Relaxed surfaces of ZrO2 (Pca21)

Miller indices refer to the conventional cell with roughly a = 5.3 Å, b = 5.1 Å, c = 5.1 Å. A slab's termination, or an adsorbate's site, needn't be the most stable one. Unless it was free, the lattice is the bulk crystal's, which may come from another functional.

A (100) slab (24 O and 12 Zr atoms), relaxed in r2SCAN:
36
Lattice="5.0729 0 0 0 5.0983 0 0 0 30.6425" pbc="T T F"
O 5.055 1.314 7.646
O 2.562 3.999 7.789
Zr 3.851 2.6 8.571
Zr 1.252 0.102 8.713
O 2.37 1.622 9.453
O 5.009 3.876 9.641
O 4.995 1.341 10.264
O 2.35 4.233 10.511
Zr 1.225 2.622 11.19
Zr 3.86 0.089 11.45
O 2.805 1.762 12.115
O 0.136 3.9 12.419
O 0.145 1.357 12.875
O 2.809 4.332 13.208
Zr 3.88 2.625 13.849
Zr 1.216 0.084 14.131
O 2.271 1.799 14.765
O 4.94 3.911 15.119
O 4.94 1.362 15.524
O 2.271 4.348 15.877
Zr 1.216 2.633 16.511
Zr 3.88 0.076 16.794
O 2.809 1.783 17.434
O 0.145 3.906 17.768
O 0.136 1.351 18.223
O 2.805 4.311 18.527
Zr 3.86 2.638 19.193
Zr 1.225 0.073 19.453
O 2.35 1.684 20.132
O 4.995 3.89 20.379
O 5.009 1.327 21.002
O 2.37 4.171 21.19
Zr 1.252 2.651 21.929
Zr 3.851 0.051 22.072
O 2.562 1.45 22.854
O 5.055 3.863 22.996

A (221) slab (48 O and 24 Zr atoms), relaxed in r2SCAN with the first 27 atoms held:
72
Lattice="7.327 0 0 -3.5123 10.8337 0 0 0 25.8815" pbc="T T F"
O -2.207 9.942 10.945
O 2.957 4.615 11.195
O 0.18 4.142 11.491
O 6.623 1.456 11.555
Zr 3.413 8.836 11.618
Zr -0.365 8.877 11.732
O -2.05 7.594 11.948
O 0.728 7.04 12.021
O 1.611 9.726 11.958
O 3.115 2.267 12.199
Zr 1.273 0.945 12.269
Zr 4.821 0.985 12.382
O 5.12 5.143 12.668
O -0.555 10.65 12.918
O 3.994 10.177 13.214
Zr 3.413 4.038 13.341
O 3.111 7.491 13.277
Zr -0.365 4.078 13.454
O 0.728 2.242 13.744
O 5.277 2.795 13.671
O 1.611 4.928 13.68
O -0.398 8.302 13.921
Zr -2.239 6.98 13.992
Zr 1.309 7.02 14.105
O 5.12 0.345 14.39
O -0.555 5.852 14.64
O 3.994 5.378 14.936
O 1.304 8.896 7.485
O -2.189 8.709 8.047
O 2.902 0.302 8.131
Zr -0.261 7.827 8.318
Zr 3.141 7.644 8.454
O 6.726 1.033 8.569
O 4.322 6.105 8.555
O 1.41 6.544 8.551
Zr 1.291 10.649 8.749
Zr -2.404 10.626 8.975
O 1.339 3.782 9.268
O 3.011 9.459 9.505
O 0.142 9.108 9.746
O -0.698 6.428 9.823
Zr -0.349 2.728 9.937
O 5.107 3.698 9.905
Zr 3.092 2.873 10.131
O 4.317 1.107 10.242
O 1.491 1.512 10.247
Zr 1.234 5.722 10.515
O 3.085 7.065 10.483
Zr 4.827 5.787 10.585
O 3.077 2.807 15.003
Zr -0.083 10.125 15.315
Zr 3.404 10.179 15.316
O 1.581 0.156 15.436
O 4.62 8.319 15.426
O 1.741 8.775 15.413
O -0.397 3.527 15.598
Zr 1.233 2.242 15.81
Zr 5.043 2.152 15.825
O 1.627 6.32 16.034
O 6.801 1.112 16.313
O 3.963 0.677 16.626
Zr 0.003 5.271 16.778
Zr 3.477 5.025 16.859
O -1.859 6.11 17.004
O -0.402 8.822 17.011
O 1.643 3.878 17.131
O 4.666 3.525 17.244
Zr 1.652 7.925 17.385
Zr -2.32 8.036 17.359
O 3.381 9.297 17.414
O 3.312 6.788 17.979
O 0.502 6.549 18.269

A (113) slab (56 O and 28 Zr atoms), relaxed in r2SCAN with the first 35 atoms held:
84
Lattice="7.327 0 0 -3.2098 12.1069 0 0 0 26.7867" pbc="T T F"
O 1.462 4.732 11.531
O 1.611 9.557 11.562
O -0.555 10.89 11.58
Zr 4.785 2.434 11.863
Zr 1.006 2.543 11.913
O 4.24 4.395 11.976
Zr 3.413 8.69 11.957
Zr -0.365 8.8 12.007
O 3.994 10.768 12.124
O 4.817 0.202 12.238
O 3.115 6.633 12.414
O -0.704 5.605 12.538
O 1.309 0.77 13.104
O 6.47 2.103 13.121
O -2.05 8.052 13.073
Zr 1.273 5.754 13.404
Zr 6.659 0.013 13.549
Zr 4.821 5.863 13.455
O 0.728 7.715 13.517
Zr -0.099 12.01 13.498
O 3.692 1.981 13.666
O 1.305 3.522 13.78
O -0.398 9.953 13.955
O 3.111 8.925 14.079
O 5.124 4.09 14.645
O 1.765 11.372 14.614
O 2.957 5.423 14.662
Zr -2.239 9.074 14.945
Zr -0.401 3.223 15.04
Zr 1.309 9.183 14.996
Zr 3.147 3.333 15.09
O -2.784 11.035 15.059
O 0.18 5.301 15.207
O 5.12 6.842 15.321
O 6.627 1.166 15.497
O 4.874 1.769 7.704
O -0.756 7.748 7.753
O 1.106 1.88 8.258
Zr 1.017 7.797 8.741
Zr 6.535 1.497 8.832
Zr 3.125 1.921 8.799
O 3.331 3.927 8.975
O 1.146 9.676 9.011
Zr 5.167 7.659 9.111
O 1.126 5.705 9.22
O 3.305 11.521 9.19
O 3.104 7.4 9.332
O -0.484 11.951 9.332
O 5.135 5.836 9.813
O 4.835 1.327 10.099
Zr 3.058 5.293 10.247
Zr 1.258 11.318 10.278
O -0.257 7.538 10.365
Zr -2.258 11.376 10.383
O -0.719 3.27 10.536
Zr -0.345 5.219 10.523
O -2.332 9.1 10.517
O 0.244 1.024 10.76
O 2.74 2.256 10.993
O 2.836 0.126 15.761
O 1.512 2.548 16.11
O 1.639 7.42 16.231
O -0.549 8.743 16.165
Zr 4.869 0.352 16.349
Zr 3.48 6.551 16.477
O 4.276 2.278 16.589
Zr 1.005 0.452 16.816
O 3.919 8.64 16.776
O 1.5 10.269 16.806
O 3.091 4.504 16.899
Zr -0.253 6.445 17.04
O -0.68 3.455 17.184
O 5.076 5.852 17.739
O 3.125 12.032 17.712
Zr 4.767 3.846 17.933
O -1.852 10.692 18.019
Zr 1.577 3.455 18.051
Zr -0.096 9.57 18.094
Zr 3.236 10.072 18.077
O 0.865 5.354 18.203
O 1.208 1.507 18.426
O -0.431 7.796 18.58
O 3.317 3.359 19.158
O 1.73 9.709 19.221

A (121) slab (40 O and 20 Zr atoms), relaxed in r2SCAN with the first 24 atoms held:
60
Lattice="7.3446 0 0 -0.2666 8.9223 0 0 0 25.9113" pbc="T T F"
Zr 0.117 6.351 10.918
O 3.657 4.423 11.034
O -0.008 8.24 11.673
O 5.56 2.704 11.775
Zr 1.92 0.659 11.971
Zr 5.825 0.475 12.099
O 2.044 2.789 12.164
O 1.895 6.34 12.152
O 4.685 7.429 12.233
O 6.588 5.529 12.712
O 3.947 1.07 12.904
Zr 0.018 3.516 12.878
Zr 3.923 3.332 13.005
O 0.118 1.404 13.121
O 3.797 5.221 13.76
O 1.754 8.607 13.861
Zr 5.459 6.563 14.058
O 5.7 3.321 14.238
Zr 2.02 6.378 14.186
O 1.146 4.41 14.32
O 5.583 8.692 14.25
O 3.049 2.51 14.798
Zr 3.823 0.497 14.964
O 0.141 6.973 14.991
O 0.063 6.355 6.868
O 5.376 8.822 7.592
O 1.959 0.102 7.84
O 5.064 4.728 7.946
Zr 5.67 6.582 7.996
Zr 1.529 6.999 7.975
O 6.697 2.611 8.523
O 3.645 7.135 8.499
Zr 7.29 0.772 8.693
Zr 3.977 0.41 8.779
O -0.066 7.518 9.127
O 3.686 2.456 9.213
O 1.741 5.639 9.553
Zr 5.443 3.702 9.671
O 5.643 0.5 10.033
O 1.215 1.547 10.133
O 5.566 5.914 10.058
Zr 2.017 3.473 10.173
O 2.79 8.499 10.495
O 0.134 4.105 10.765
Zr 3.575 6.551 10.839
O 3.66 7.213 15.255
Zr 0.531 0.176 15.527
O 0.301 2.193 15.774
O 5.576 5.464 15.817
Zr 1.783 3.53 16.14
O 2.339 0.401 16.3
O 5.097 1.312 16.342
Zr 5.759 3.116 16.25
O 1.882 5.69 16.525
O 3.771 3.903 17.016
Zr 3.949 5.898 16.993
Zr 7.104 6.23 17.031
O -0.209 8.179 17.212
O -0.011 4.099 17.289
O 5.375 6.272 18.216

A (210) slab (64 O and 32 Zr atoms), relaxed in r2SCAN+rVV10 with the first 34 atoms held:
96
Lattice="5.084 0 0 0 11.4133 0 0 0 32.9337" pbc="T T F"
O 1.27 4.136 13.134
Zr 2.534 5.842 13.44
O 1.833 7.753 13.415
Zr 5.076 0.285 13.728
O 1.833 1.417 13.743
O 4.375 8.325 14.514
Zr 2.534 9.457 14.53
O 4.375 1.99 14.842
Zr 5.076 3.9 14.817
O 3.812 5.607 15.124
O 1.27 5.695 15.294
O 3.812 10.972 15.301
O 1.27 11.061 15.472
Zr 2.534 1.354 15.778
O 1.833 3.264 15.754
Zr 5.076 7.21 16.066
O 1.833 8.342 16.081
O 4.375 3.837 16.852
Zr 2.534 4.968 16.868
O 4.375 8.914 17.18
Zr 5.076 10.825 17.155
O 3.812 1.118 17.462
O 1.27 1.207 17.632
O 3.812 6.483 17.64
O 1.27 6.572 17.81
Zr 2.534 8.278 18.117
O 1.833 10.189 18.092
Zr 5.076 2.721 18.404
O 1.833 3.853 18.419
Zr 2.534 0.48 19.206
O 4.375 10.761 19.19
O 4.375 4.425 19.518
Zr 5.076 6.336 19.493
O 3.812 8.042 19.8
O 3.881 4.433 7.351
O 4.153 10.268 7.383
Zr 4.921 5.968 8.006
Zr 2.997 0.219 8.186
O 3.706 7.569 8.154
O 4.156 1.829 8.344
O 1.113 7.7 8.335
O 1.635 1.9 8.451
Zr 2.81 3.528 8.797
O 1.572 5.213 8.756
Zr 4.949 9.204 8.89
O 1.576 10.497 9.087
O 4.105 5.652 9.824
Zr 2.426 7.074 9.76
O 4.08 11.105 9.899
Zr 0.212 1.564 10.038
O 3.94 3.157 10.492
O 3.734 8.567 10.58
O 1.379 3.254 10.701
O 1.184 8.639 10.785
O 1.863 0.79 11.11
Zr 2.454 10.264 11.125
Zr 0.051 4.75 11.431
O 1.755 5.961 11.407
O 4.43 1.344 12.136
Zr 2.621 2.475 12.207
O 4.339 6.475 12.468
Zr 5.054 8.367 12.468
O 3.802 10.083 12.753
O 3.827 4.045 12.981
O 1.254 10.171 12.965
O 3.796 2.007 19.968
O 1.285 8.134 19.953
O 1.26 2.095 20.181
Zr 2.512 3.812 20.466
O 1.797 5.703 20.466
Zr 0.079 9.703 20.727
O 1.888 10.834 20.798
O 4.297 6.217 21.527
Zr 2.593 7.428 21.503
Zr 4.996 1.915 21.808
O 4.405 11.389 21.824
O 3.726 3.54 22.149
O 3.921 8.924 22.232
O 1.192 3.612 22.354
O 1.398 9.021 22.442
Zr 2.754 10.615 22.895
O 1.538 1.073 23.035
O 1.563 6.526 23.11
Zr 4.968 5.105 23.173
O 4.118 1.682 23.847
Zr 2.407 2.975 24.044
Zr 0.268 8.651 24.136
O 4.114 6.965 24.178
O 4.177 10.279 24.482
O 3.655 4.478 24.599
O 1.614 10.349 24.59
Zr 0.455 0.546 24.748
O 1.164 4.61 24.78
Zr 2.379 6.21 24.928
O 1.611 1.911 25.55
O 1.339 7.746 25.583
